Relaxed structures from a DFT study of gaseous MoO2(acac)2; name: bis(acetylacetonato)dioxomolybdenum

They can include metastable forms and fragments. An ion may have rearranged or come apart. Learned potentials proposed many of the starting structures.

The neutral form of MoO2(acac)2 (10 C, 14 H, 1 Mo and 6 O atoms, singlet), relaxed in ωB97X-D3(BJ):
31
pbc="F F F"
Mo -0.054 -0.003 -2.084
O -0.006 -1.322 -3.107
O -0.16 1.322 -3.094
C -0.632 2.396 1.726
C -0.987 1.501 0.564
O -0.097 1.335 -0.306
C -2.278 0.913 0.496
C -2.709 0.149 -0.577
C -4.115 -0.381 -0.638
O -1.99 -0.173 -1.6
H -0.433 3.408 1.341
H 0.301 2.03 2.181
H -1.424 2.443 2.484
H -2.985 1.116 1.3
H -4.078 -1.479 -0.705
H -4.71 -0.082 0.234
H -4.595 -0.014 -1.558
C 0.725 -2.403 1.687
C 1.017 -1.507 0.509
O 0.085 -1.348 -0.317
C 2.3 -0.91 0.379
C 2.674 -0.147 -0.716
C 4.072 0.391 -0.846
O 1.905 0.165 -1.704
H 0.514 -3.417 1.312
H 1.554 -2.445 2.406
H -0.187 -2.044 2.187
H 3.046 -1.106 1.148
H 4.711 0.097 -0.003
H 4.51 0.026 -1.787
H 4.025 1.489 -0.912

The cation of MoO2(acac)2 (10 C, 14 H, 1 Mo and 6 O atoms, charge +1, doublet), relaxed in ωB97X-D3(BJ):
31
pbc="F F F"
Mo -0.235 -0.008 -1.477
O 0.245 -1.358 -2.338
O -0.42 1.21 -2.582
C -1.173 2.929 1.638
C -1.384 1.811 0.663
O -0.34 1.21 0.256
C -2.699 1.463 0.248
C -2.994 0.358 -0.525
C -4.392 -0.079 -0.818
O -2.071 -0.428 -1.038
H -0.738 3.78 1.088
H -0.44 2.621 2.398
H -2.105 3.253 2.116
H -3.531 2.04 0.65
H -4.528 -1.112 -0.462
H -5.134 0.578 -0.348
H -4.542 -0.088 -1.909
C 1.482 -3.114 1.54
C 1.406 -1.945 0.608
O 0.338 -1.396 0.344
C 2.665 -1.46 0.013
C 2.812 -0.183 -0.692
C 4.193 0.352 -0.889
O 1.84 0.456 -1.119
H 1.838 -3.996 0.981
H 2.208 -2.921 2.345
H 0.492 -3.323 1.964
H 3.574 -2.046 0.181
H 4.751 0.353 0.061
H 4.73 -0.32 -1.582
H 4.153 1.361 -1.315

The anion of MoO2(acac)2 (10 C, 14 H, 1 Mo and 6 O atoms, charge -1, doublet), relaxed in ωB97X-D3(BJ):
31
pbc="F F F"
Mo 0.098 0.057 -1.693
O 0.158 -1.35 -2.665
O 0.146 1.542 -2.545
C -0.987 2.698 1.859
C -1.156 1.778 0.66
O -0.099 1.299 0.195
C -2.47 1.54 0.179
C -2.813 0.707 -0.901
C -4.282 0.541 -1.246
O -2.03 0.05 -1.645
H -0.358 3.551 1.56
H -0.449 2.154 2.652
H -1.943 3.071 2.254
H -3.29 2.034 0.704
H -4.532 -0.531 -1.224
H -4.946 1.089 -0.562
H -4.444 0.895 -2.276
C 0.776 -2.84 1.759
C 1.079 -1.836 0.658
O 0.081 -1.331 0.099
C 2.439 -1.558 0.362
C 2.901 -0.649 -0.608
C 4.399 -0.453 -0.758
O 2.206 0.054 -1.396
H 0.197 -3.671 1.326
H 1.681 -3.238 2.24
H 0.141 -2.355 2.517
H 3.194 -2.083 0.948
H 4.982 -1.05 -0.041
H 4.689 -0.728 -1.784
H 4.631 0.615 -0.625
